Relaxed structures from a DFT study of C substituting for Si at the (011) twin boundary in C54 TiSi2

They can include metastable forms and reference structures, such as a clean host or a free molecule. Learned potentials proposed many of the starting structures, and made any amorphous part.

A slab (1 C, 127 Si and 64 Ti atoms), relaxed in r2SCAN with the first 40 atoms held:
192
Lattice="9.5577 5.9227 0 -9.5577 5.9227 0 0 0 36.36" pbc="T T F"
Si 0.636 0.672 14.702
Si -5.349 3.63 14.705
Si -0.57 3.63 14.705
Si 4.209 3.63 14.705
Si -4.143 6.595 14.702
Si 0.636 6.595 14.702
Si 5.415 6.595 14.702
Si -0.57 9.553 14.705
Si -2.964 2.669 15.547
Si 1.815 2.669 15.547
Si -6.527 5.633 15.548
Si -1.748 5.633 15.548
Si 3.031 5.633 15.548
Si 7.81 5.633 15.548
Si -2.964 8.592 15.547
Si 1.815 8.592 15.547
Ti -0.604 1.732 16.701
Ti -4.108 4.691 16.7
Ti 0.671 4.692 16.7
Ti 5.45 4.691 16.7
Ti -5.383 7.656 16.701
Ti -0.604 7.655 16.701
Ti 4.175 7.655 16.701
Ti 0.671 10.614 16.7
Si -2.963 2.673 17.856
Si 1.816 2.673 17.856
Si -6.526 5.635 17.856
Si -1.747 5.635 17.856
Si 3.032 5.635 17.856
Si 7.811 5.635 17.856
Si -2.963 8.596 17.856
Si 1.816 8.596 17.856
Si 0.637 0.671 18.694
Si -5.348 3.632 18.695
Si -0.569 3.632 18.695
Si 4.21 3.632 18.695
Si -4.142 6.594 18.694
Si 0.637 6.594 18.694
Si 5.416 6.594 18.694
Si -0.569 9.555 18.695
Si -0.212 3.077 6.499
Si 4.566 3.078 6.498
Si -0.213 9.001 6.498
Si 4.568 8.999 6.499
Si -5.431 5.338 6.908
Si -0.652 5.339 6.907
Si 4.126 5.34 6.907
Si -0.652 11.262 6.907
Ti -2.95 4.285 7.747
Ti 1.828 4.285 7.747
Ti 6.607 4.285 7.747
Ti 1.828 10.207 7.747
Ti -1.768 1.414 7.8
Ti -6.546 7.336 7.8
Ti -1.768 7.336 7.801
Ti 3.011 7.336 7.8
Si -8.889 6.335 8.734
Si -4.11 6.335 8.734
Si 0.669 6.335 8.734
Si 5.447 6.335 8.734
Si -5.333 3.396 8.818
Si -0.554 3.396 8.818
Si 4.225 3.396 8.818
Si -0.554 9.319 8.818
Si -2.966 2.44 9.728
Si 1.812 2.44 9.727
Si -6.502 5.354 9.725
Si -1.723 5.354 9.726
Si 3.056 5.354 9.725
Si 7.835 5.354 9.725
Si -2.966 8.363 9.727
Si 1.812 8.363 9.727
Ti -0.564 1.477 10.704
Ti -4.131 4.471 10.728
Ti 0.648 4.471 10.729
Ti 5.427 4.471 10.728
Ti -5.343 7.4 10.703
Ti -0.564 7.4 10.703
Ti 4.215 7.4 10.704
Ti 0.648 10.394 10.728
Si -1.753 3.527 11.686
Si 3.026 3.527 11.686
Si -7.726 6.507 11.669
Si -2.948 6.507 11.669
Si 1.831 6.507 11.669
Si 6.61 6.507 11.668
Si -1.752 9.45 11.686
Si 3.027 9.45 11.686
Si 0.621 2.517 12.719
Si -5.333 5.48 12.723
Si -0.554 5.481 12.723
Si 4.224 5.48 12.723
Si -4.157 8.44 12.718
Si 0.621 8.44 12.719
Si 5.401 8.44 12.719
Si -0.554 11.403 12.723
Ti -1.749 1.593 13.67
Ti -2.965 4.554 13.673
Ti 1.814 4.553 13.672
Ti 6.593 4.554 13.672
Ti -6.527 7.516 13.671
Ti -1.749 7.516 13.671
Ti 3.03 7.516 13.671
Ti 1.814 10.476 13.672
Ti -1.745 1.596 19.731
Ti -2.966 4.555 19.729
Ti 1.813 4.557 19.729
Ti 6.592 4.555 19.727
Ti -6.523 7.517 19.73
Ti -1.745 7.518 19.729
Ti 3.034 7.518 19.73
Ti 1.813 10.478 19.727
Si 0.625 2.529 20.683
Si -5.337 5.486 20.68
Si -0.555 5.49 20.681
Si 4.223 5.488 20.683
Si 5.401 8.448 20.683
Si -4.156 8.451 20.682
Si 0.622 8.45 20.681
Si -0.554 11.41 20.68
Si -1.757 3.541 21.726
Si 3.023 3.543 21.725
Si -7.74 6.494 21.72
Si -2.955 6.496 21.719
Si 1.822 6.503 21.726
Si 6.602 6.5 21.724
Si -1.756 9.464 21.727
Si 3.022 9.459 21.726
Ti -0.565 1.494 22.672
Ti -4.151 4.458 22.676
Ti 0.626 4.465 22.681
Ti 5.409 4.469 22.685
Ti -5.344 7.417 22.674
Ti -0.561 7.421 22.68
Ti 4.216 7.417 22.684
Ti 0.628 10.374 22.68
Si -2.961 2.421 23.634
Si 1.815 2.427 23.628
Si -6.534 5.374 23.633
Si -1.76 5.388 23.639
Si 3.017 5.386 23.645
Si 7.801 5.381 23.64
Si -2.954 8.343 23.634
Si 1.825 8.336 23.642
Si 0.621 0.448 24.659
Si -5.342 3.428 24.682
Si -0.57 3.438 24.665
Si 4.227 3.443 24.678
Si -4.141 6.367 24.651
Si 0.622 6.382 24.688
Si 5.406 6.387 24.687
Si -0.553 9.35 24.69
Ti -1.773 1.432 25.644
Ti 6.606 4.335 25.644
Ti -6.519 7.336 25.594
Ti -1.736 7.327 25.642
Ti -2.948 4.337 25.651
Ti 1.825 4.349 25.663
Ti 3.025 7.331 25.655
Ti 1.83 10.282 25.651
Si -4.119 8.188 26.542
Si 0.607 2.297 26.555
Si -5.338 5.302 26.59
Si -0.607 11.226 26.605
Si -0.555 5.303 26.713
Si 4.221 5.288 26.665
Si 0.658 8.241 26.662
Si 5.414 8.263 26.697
Si -2.905 6.237 27.504
Si 1.839 6.225 27.547
Si -7.747 6.319 27.472
Si 6.55 6.25 27.525
Si 3.121 3.319 27.604
Si -1.719 9.207 27.618
Si -1.724 3.327 27.667
Si 3.044 9.254 27.66
Ti -0.668 1.241 28.535
Ti 0.799 4.09 28.529
Ti 5.483 4.095 28.578
Ti -5.304 7.187 28.625
Ti 4.16 7.171 28.649
Ti 0.628 10.292 28.582
Ti -4.218 4.405 28.66
Ti -0.557 7.195 28.676
C -3.557 8.229 29.235
Si -3.107 2.341 29.469
Si -6.587 4.86 29.632
Si 1.804 8.332 29.552
Si -2.981 6.554 29.84
Si -7.933 6.796 29.757
Si 6.825 6.006 29.853
Si 1.787 6.06 29.89

A slab (1 C, 127 Si and 64 Ti atoms), relaxed in r2SCAN with the first 40 atoms held:
192
Lattice="9.5577 5.9227 0 -9.5577 5.9227 0 0 0 36.36" pbc="T T F"
Si 0.636 0.672 14.702
Si -5.349 3.63 14.705
Si -0.57 3.63 14.705
Si 4.209 3.63 14.705
Si -4.143 6.595 14.702
Si 0.636 6.595 14.702
Si 5.415 6.595 14.702
Si -0.57 9.553 14.705
Si -2.964 2.669 15.547
Si 1.815 2.669 15.547
Si -6.527 5.633 15.548
Si -1.748 5.633 15.548
Si 3.031 5.633 15.548
Si 7.81 5.633 15.548
Si -2.964 8.592 15.547
Si 1.815 8.592 15.547
Ti -0.604 1.732 16.701
Ti -4.108 4.691 16.7
Ti 0.671 4.692 16.7
Ti 5.45 4.691 16.7
Ti -5.383 7.656 16.701
Ti -0.604 7.655 16.701
Ti 4.175 7.655 16.701
Ti 0.671 10.614 16.7
Si -2.963 2.673 17.856
Si 1.816 2.673 17.856
Si -6.526 5.635 17.856
Si -1.747 5.635 17.856
Si 3.032 5.635 17.856
Si 7.811 5.635 17.856
Si -2.963 8.596 17.856
Si 1.816 8.596 17.856
Si 0.637 0.671 18.694
Si -5.348 3.632 18.695
Si -0.569 3.632 18.695
Si 4.21 3.632 18.695
Si -4.142 6.594 18.694
Si 0.637 6.594 18.694
Si 5.416 6.594 18.694
Si -0.569 9.555 18.695
Si -0.371 3.222 6.476
Si -5.498 4.031 6.536
Si -0.255 8.933 6.56
Si -4.509 8.488 6.689
Si -0.792 5.453 6.919
Si 5.454 8.1 6.874
Si -0.653 11.239 6.893
Si 4.122 4.862 6.987
Ti -1.813 1.432 7.748
Ti 6.632 4.246 7.797
Ti 1.702 4.375 7.78
Ti 3.041 7.346 7.757
Ti -2.034 7.351 7.811
Ti 1.726 10.145 7.786
Ti -3.083 4.448 7.859
Ti -5.404 6.307 7.97
Si 5.399 6.32 8.592
Si 0.661 0.41 8.706
Si 0.587 6.408 8.718
Si 4.074 3.187 8.771
Si -5.412 3.445 8.817
Si -0.666 3.469 8.8
Si -0.622 9.274 8.858
C -3.671 6.41 8.989
Si 1.839 2.416 9.595
Si -3.003 2.456 9.745
Si 3.014 5.36 9.731
Si 7.82 5.379 9.725
Si 1.781 8.327 9.722
Si -1.783 5.482 9.765
Si -2.996 8.272 9.831
Si -6.689 5.304 9.89
Ti -4.157 4.585 10.64
Ti -0.57 1.512 10.67
Ti 5.392 4.428 10.702
Ti 0.638 4.467 10.705
Ti -5.291 7.331 10.706
Ti 4.208 7.398 10.657
Ti 0.62 10.374 10.747
Ti -0.559 7.409 10.768
Si 3.008 3.495 11.635
Si -1.775 3.54 11.676
Si -7.768 6.541 11.69
Si 1.832 6.49 11.683
Si 6.589 6.484 11.655
Si 3.015 9.425 11.683
Si -1.76 9.457 11.698
Si -2.92 6.499 11.762
Si 0.599 2.539 12.704
Si -5.34 5.461 12.721
Si -0.547 5.476 12.729
Si 4.218 5.463 12.703
Si -4.169 8.437 12.726
Si 0.636 8.437 12.744
Si 5.391 8.447 12.69
Si -0.57 11.408 12.726
Ti -1.754 1.597 13.66
Ti -2.97 4.543 13.683
Ti 1.817 4.547 13.664
Ti 6.585 4.555 13.67
Ti -6.527 7.512 13.671
Ti -1.73 7.521 13.696
Ti 3.036 7.508 13.675
Ti 1.815 10.476 13.672
Ti -1.744 1.595 19.729
Ti -2.966 4.556 19.727
Ti 1.813 4.556 19.726
Ti 6.591 4.556 19.727
Ti -6.523 7.517 19.729
Ti -1.744 7.518 19.729
Ti 3.035 7.517 19.729
Ti 1.812 10.479 19.727
Si 0.624 2.529 20.683
Si -5.334 5.487 20.682
Si -0.555 5.487 20.682
Si 4.223 5.487 20.682
Si -4.155 8.451 20.684
Si 0.624 8.451 20.683
Si 5.403 8.451 20.683
Si -0.555 11.41 20.681
Si -1.756 3.54 21.724
Si 3.023 3.54 21.724
Si -7.736 6.496 21.721
Si -2.957 6.496 21.721
Si 1.821 6.496 21.721
Si 6.6 6.496 21.721
Si -1.755 9.463 21.724
Si 3.023 9.463 21.724
Ti -0.561 1.497 22.678
Ti -4.152 4.459 22.68
Ti 0.627 4.459 22.681
Ti 5.406 4.459 22.68
Ti -5.341 7.42 22.679
Ti -0.561 7.42 22.678
Ti 4.217 7.42 22.678
Ti 0.627 10.382 22.681
Si -2.953 2.421 23.635
Si 1.826 2.421 23.634
Si -6.538 5.381 23.639
Si -1.759 5.381 23.639
Si 3.02 5.381 23.639
Si 7.799 5.381 23.639
Si -2.953 8.344 23.635
Si 1.826 8.344 23.634
Si 0.634 0.455 24.667
Si -5.335 3.436 24.684
Si -0.556 3.436 24.684
Si 4.223 3.436 24.684
Si -4.145 6.378 24.667
Si 0.634 6.378 24.667
Si 5.413 6.378 24.667
Si -0.556 9.359 24.684
Ti -1.742 1.408 25.63
Ti -6.521 7.331 25.63
Ti -1.742 7.331 25.631
Ti 3.037 7.331 25.63
Ti -2.954 4.338 25.654
Ti 1.825 4.338 25.654
Ti 6.603 4.338 25.654
Ti 1.825 10.261 25.654
Si 0.666 2.293 26.633
Si -5.354 5.303 26.633
Si -0.575 5.303 26.633
Si 4.204 5.303 26.632
Si -4.113 8.216 26.633
Si 0.666 8.216 26.633
Si 5.445 8.216 26.633
Si -0.575 11.226 26.632
Si -7.722 6.258 27.54
Si -2.943 6.257 27.54
Si 1.835 6.257 27.54
Si 6.614 6.257 27.54
Si -1.72 3.274 27.624
Si 3.059 3.273 27.624
Si -1.72 9.197 27.624
Si 3.059 9.197 27.624
Ti -0.563 1.224 28.611
Ti -4.157 4.272 28.557
Ti 0.622 4.272 28.557
Ti 5.4 4.273 28.557
Ti -5.341 7.146 28.611
Ti -0.563 7.146 28.611
Ti 4.216 7.146 28.611
Ti 0.622 10.195 28.557
Si -3.04 2.275 29.452
Si 1.739 2.275 29.451
Si -3.04 8.199 29.452
Si 1.738 8.198 29.452
Si -7.381 5.936 29.86
Si -2.605 5.938 29.86
Si 2.176 5.937 29.86
Si 6.955 5.937 29.86

A slab (1 C, 127 Si and 64 Ti atoms), relaxed in r2SCAN with the first 40 atoms held:
192
Lattice="9.5577 5.9227 0 -9.5577 5.9227 0 0 0 36.36" pbc="T T F"
Si 0.636 0.672 14.702
Si -5.349 3.63 14.705
Si -0.57 3.63 14.705
Si 4.209 3.63 14.705
Si -4.143 6.595 14.702
Si 0.636 6.595 14.702
Si 5.415 6.595 14.702
Si -0.57 9.553 14.705
Si -2.964 2.669 15.547
Si 1.815 2.669 15.547
Si -6.527 5.633 15.548
Si -1.748 5.633 15.548
Si 3.031 5.633 15.548
Si 7.81 5.633 15.548
Si -2.964 8.592 15.547
Si 1.815 8.592 15.547
Ti -0.604 1.732 16.701
Ti -4.108 4.691 16.7
Ti 0.671 4.692 16.7
Ti 5.45 4.691 16.7
Ti -5.383 7.656 16.701
Ti -0.604 7.655 16.701
Ti 4.175 7.655 16.701
Ti 0.671 10.614 16.7
Si -2.963 2.673 17.856
Si 1.816 2.673 17.856
Si -6.526 5.635 17.856
Si -1.747 5.635 17.856
Si 3.032 5.635 17.856
Si 7.811 5.635 17.856
Si -2.963 8.596 17.856
Si 1.816 8.596 17.856
Si 0.637 0.671 18.694
Si -5.348 3.632 18.695
Si -0.569 3.632 18.695
Si 4.21 3.632 18.695
Si -4.142 6.594 18.694
Si 0.637 6.594 18.694
Si 5.416 6.594 18.694
Si -0.569 9.555 18.695
Si -0.226 3.182 6.518
Si 0.615 7.833 6.705
Si -0.548 11.181 6.725
Si -0.529 5.528 6.787
Si -4.388 8.343 6.786
Si 4.244 4.902 6.904
Si -5.319 5.108 6.891
Si 5.306 8.11 6.875
C -0.511 9.312 7.166
Ti -1.783 1.4 7.704
Ti -2.909 4.296 7.684
Ti -6.549 7.257 7.744
Ti 3.003 7.255 7.74
Ti 6.701 4.24 7.759
Ti 1.776 4.361 7.791
Ti -1.77 7.46 7.779
Ti 1.709 10.217 7.761
Si 5.453 6.326 8.578
Si -4.134 6.39 8.605
Si 0.599 0.392 8.745
Si -5.37 3.412 8.655
Si 0.624 6.396 8.74
Si -0.576 3.394 8.83
Si 4.174 3.36 8.793
Si -0.644 9.327 9.043
Si -2.964 2.439 9.705
Si 1.806 2.407 9.699
Si -6.539 5.382 9.713
Si -1.765 5.387 9.706
Si 3.024 5.384 9.745
Si 7.792 5.433 9.734
Si -2.995 8.34 9.794
Si 1.833 8.352 9.756
Ti -0.566 1.504 10.716
Ti -4.157 4.457 10.697
Ti 0.642 4.462 10.722
Ti 5.408 4.473 10.732
Ti -5.339 7.393 10.698
Ti 4.23 7.402 10.674
Ti -0.577 7.396 10.75
Ti 0.664 10.402 10.764
Si -1.775 3.536 11.67
Si 3.019 3.507 11.679
Si -7.718 6.516 11.667
Si -2.964 6.483 11.675
Si 1.837 6.495 11.678
Si 6.601 6.501 11.684
Si 3.035 9.438 11.683
Si -1.762 9.452 11.701
Si 0.623 2.516 12.726
Si -5.334 5.473 12.715
Si -0.557 5.469 12.726
Si 4.217 5.475 12.723
Si -4.163 8.433 12.722
Si 0.635 8.44 12.729
Si 5.397 8.442 12.704
Si -0.56 11.414 12.728
Ti -1.748 1.597 13.67
Ti 1.814 4.55 13.669
Ti -2.969 4.551 13.672
Ti 6.587 4.556 13.673
Ti -6.523 7.513 13.673
Ti -1.744 7.514 13.665
Ti 3.035 7.513 13.676
Ti 1.815 10.476 13.668
Ti -1.745 1.597 19.731
Ti -2.967 4.557 19.73
Ti 1.813 4.557 19.726
Ti 6.592 4.555 19.728
Ti -6.524 7.518 19.729
Ti -1.744 7.518 19.73
Ti 3.034 7.518 19.728
Ti 1.812 10.478 19.727
Si 0.625 2.532 20.683
Si -5.338 5.488 20.679
Si -0.553 5.489 20.681
Si 4.224 5.491 20.683
Si 0.623 8.448 20.682
Si -4.155 8.451 20.681
Si 5.399 8.45 20.681
Si -0.555 11.412 20.681
Si -1.758 3.547 21.729
Si 3.024 3.545 21.723
Si -7.74 6.497 21.721
Si -2.956 6.496 21.721
Si 1.824 6.502 21.725
Si 6.601 6.506 21.728
Si -1.756 9.461 21.727
Si 3.022 9.46 21.724
Ti -0.567 1.499 22.67
Ti -4.153 4.458 22.671
Ti 0.622 4.468 22.687
Ti 5.41 4.466 22.68
Ti -5.345 7.418 22.671
Ti -0.562 7.417 22.683
Ti 4.218 7.418 22.684
Ti 0.628 10.374 22.678
Si -2.958 2.423 23.637
Si 1.812 2.428 23.628
Si -6.534 5.378 23.634
Si 3.022 5.38 23.638
Si 7.804 5.377 23.634
Si -2.953 8.342 23.639
Si 1.824 8.335 23.638
Si -1.77 5.388 23.651
Si 0.617 0.45 24.657
Si -5.333 3.425 24.676
Si -0.578 3.433 24.664
Si 4.239 3.428 24.671
Si -4.142 6.374 24.65
Si 0.62 6.387 24.694
Si 5.414 6.379 24.677
Si -0.554 9.344 24.685
Ti -1.765 1.422 25.643
Ti 6.615 4.332 25.644
Ti -6.524 7.338 25.597
Ti -1.742 7.314 25.645
Ti 3.038 7.324 25.633
Ti 1.822 10.284 25.647
Ti -2.944 4.378 25.703
Ti 1.824 4.357 25.655
Si 0.601 2.301 26.555
Si -5.35 5.32 26.589
Si 4.221 5.298 26.648
Si -4.124 8.216 26.582
Si 0.659 8.246 26.644
Si -0.602 11.212 26.611
Si 5.424 8.26 26.672
Si -0.569 5.321 26.761
Si 1.847 6.245 27.538
Si 6.557 6.244 27.52
Si -7.753 6.313 27.466
Si 3.123 3.313 27.556
Si -1.727 9.202 27.643
Si 3.053 9.251 27.642
Si -1.709 3.337 27.691
Si -2.959 6.334 27.658
Ti -0.666 1.234 28.537
Ti 0.828 4.089 28.527
Ti 5.456 4.154 28.535
Ti -4.226 4.342 28.591
Ti -5.383 7.222 28.571
Ti 4.191 7.182 28.639
Ti 0.666 10.266 28.57
Ti -0.466 7.226 28.694
Si -3.083 2.332 29.485
Si -2.825 7.963 29.493
Si -6.533 4.918 29.608
Si 1.879 8.334 29.568
Si -7.935 6.8 29.75
Si 6.794 5.999 29.847
Si 1.845 6.051 29.878

A slab (128 Si and 64 Ti atoms), relaxed in r2SCAN with the first 40 atoms held:
192
Lattice="9.5577 5.9227 0 -9.5577 5.9227 0 0 0 36.36" pbc="T T F"
Si 0.636 0.672 14.702
Si -5.349 3.63 14.705
Si -0.57 3.63 14.705
Si 4.209 3.63 14.705
Si -4.143 6.595 14.702
Si 0.636 6.595 14.702
Si 5.415 6.595 14.702
Si -0.57 9.553 14.705
Si -2.964 2.669 15.547
Si 1.815 2.669 15.547
Si -6.527 5.633 15.548
Si -1.748 5.633 15.548
Si 3.031 5.633 15.548
Si 7.81 5.633 15.548
Si -2.964 8.592 15.547
Si 1.815 8.592 15.547
Ti -0.604 1.732 16.701
Ti -4.108 4.691 16.7
Ti 0.671 4.692 16.7
Ti 5.45 4.691 16.7
Ti -5.383 7.656 16.701
Ti -0.604 7.655 16.701
Ti 4.175 7.655 16.701
Ti 0.671 10.614 16.7
Si -2.963 2.673 17.856
Si 1.816 2.673 17.856
Si -6.526 5.635 17.856
Si -1.747 5.635 17.856
Si 3.032 5.635 17.856
Si 7.811 5.635 17.856
Si -2.963 8.596 17.856
Si 1.816 8.596 17.856
Si 0.637 0.671 18.694
Si -5.348 3.632 18.695
Si -0.569 3.632 18.695
Si 4.21 3.632 18.695
Si -4.142 6.594 18.694
Si 0.637 6.594 18.694
Si 5.416 6.594 18.694
Si -0.569 9.555 18.695
Si 0.724 6.808 6.586
Si -0.622 4.884 6.719
Si 0.434 2.434 6.827
Si -4.296 8.306 6.8
Si 4.286 4.913 6.909
Si -5.353 5.117 6.908
Si 5.354 8.112 6.9
Si -0.453 11.085 6.879
Ti -6.565 7.326 7.709
Ti -1.76 1.369 7.762
Ti -2.963 4.34 7.757
Ti 6.65 4.306 7.789
Ti 1.808 4.429 7.75
Ti 3.05 7.192 7.766
Ti -1.742 7.308 7.755
Ti 1.805 10.261 7.752
Si 5.427 6.346 8.637
Si -4.159 6.417 8.616
Si 0.623 0.484 8.665
Si -5.362 3.394 8.651
Si -0.612 9.379 8.749
Si -0.598 3.423 8.765
Si 4.196 3.374 8.775
Si 0.657 6.393 8.884
Si -2.965 2.421 9.741
Si 1.81 2.445 9.716
Si -6.535 5.405 9.713
Si -1.77 5.399 9.75
Si -2.965 8.346 9.741
Si 1.845 8.363 9.712
Si 3.027 5.379 9.781
Si 7.808 5.397 9.753
Ti -0.561 1.487 10.729
Ti -4.154 4.459 10.693
Ti 0.628 4.46 10.729
Ti 5.408 4.46 10.731
Ti -5.341 7.412 10.705
Ti -0.585 7.433 10.728
Ti 4.228 7.408 10.704
Ti 0.639 10.391 10.716
Si -1.768 3.52 11.68
Si 3.013 3.507 11.693
Si -7.725 6.497 11.67
Si -2.966 6.488 11.688
Si 1.829 6.484 11.695
Si 6.604 6.488 11.686
Si 3.027 9.442 11.671
Si -1.773 9.45 11.691
Si 0.623 2.517 12.722
Si -5.33 5.477 12.713
Si -0.563 5.475 12.727
Si 4.217 5.475 12.726
Si -4.157 8.438 12.719
Si 0.626 8.447 12.716
Si 5.403 8.441 12.713
Si -0.559 11.402 12.719
Ti -1.745 1.588 13.671
Ti -2.966 4.552 13.673
Ti 1.809 4.551 13.674
Ti 6.586 4.553 13.676
Ti -6.521 7.51 13.674
Ti -1.745 7.516 13.671
Ti 3.035 7.516 13.672
Ti 1.816 10.476 13.661
Ti -1.744 1.596 19.731
Ti -2.966 4.555 19.729
Ti 1.814 4.557 19.728
Ti 6.591 4.555 19.727
Ti -6.523 7.517 19.728
Ti -1.744 7.519 19.73
Ti 3.034 7.517 19.729
Ti 1.813 10.479 19.727
Si 0.626 2.53 20.683
Si -5.336 5.489 20.681
Si -0.554 5.49 20.682
Si 4.224 5.487 20.684
Si 5.402 8.449 20.683
Si -4.156 8.45 20.684
Si 0.624 8.451 20.682
Si -0.554 11.409 20.68
Si -1.756 3.543 21.726
Si 3.024 3.54 21.724
Si -7.739 6.495 21.719
Si -2.954 6.498 21.722
Si 1.822 6.5 21.724
Si 6.601 6.498 21.724
Si -1.755 9.462 21.727
Si 3.024 9.46 21.723
Ti -0.564 1.498 22.672
Ti -4.15 4.461 22.675
Ti 0.626 4.462 22.683
Ti 5.41 4.461 22.683
Ti -5.341 7.419 22.682
Ti -0.559 7.419 22.679
Ti 4.216 7.415 22.68
Ti 0.628 10.375 22.679
Si -2.959 2.424 23.634
Si 1.819 2.425 23.633
Si -6.535 5.378 23.634
Si -1.761 5.388 23.642
Si 3.021 5.376 23.637
Si 7.802 5.379 23.638
Si -2.948 8.339 23.639
Si 1.825 8.34 23.636
Si 0.621 0.453 24.658
Si -5.336 3.426 24.671
Si -0.566 3.439 24.669
Si 4.236 3.431 24.686
Si -4.133 6.377 24.665
Si 0.623 6.383 24.686
Si 5.414 6.379 24.671
Si -0.559 9.35 24.684
Ti -1.761 1.425 25.635
Ti 6.608 4.331 25.649
Ti -6.508 7.325 25.601
Ti 3.03 7.331 25.63
Ti 1.821 10.281 25.649
Ti -2.943 4.345 25.663
Ti 1.822 4.348 25.656
Ti -1.74 7.325 25.653
Si 0.627 2.296 26.571
Si -5.334 5.297 26.591
Si 4.194 5.293 26.622
Si -0.606 11.22 26.606
Si -0.553 5.308 26.712
Si -4.116 8.219 26.655
Si 0.649 8.241 26.654
Si 5.421 8.246 26.652
Si 1.824 6.249 27.535
Si -7.746 6.31 27.467
Si 6.566 6.255 27.527
Si 3.111 3.264 27.58
Si -2.933 6.255 27.564
Si -1.732 9.208 27.648
Si 3.035 9.239 27.634
Si -1.701 3.314 27.655
Ti -0.631 1.224 28.541
Ti 0.806 4.124 28.528
Ti -4.219 4.3 28.613
Ti 5.361 4.273 28.558
Ti 4.175 7.17 28.617
Ti 0.645 10.279 28.571
Ti -5.349 7.103 28.654
Ti -0.548 7.187 28.66
Si -3.05 2.25 29.406
Si -3.072 8.247 29.503
Si 1.821 8.305 29.536
Si -6.562 4.714 29.688
Si 6.972 5.906 29.832
Si -7.878 6.69 29.767
Si -2.652 5.996 29.886
Si 1.995 6.016 29.873
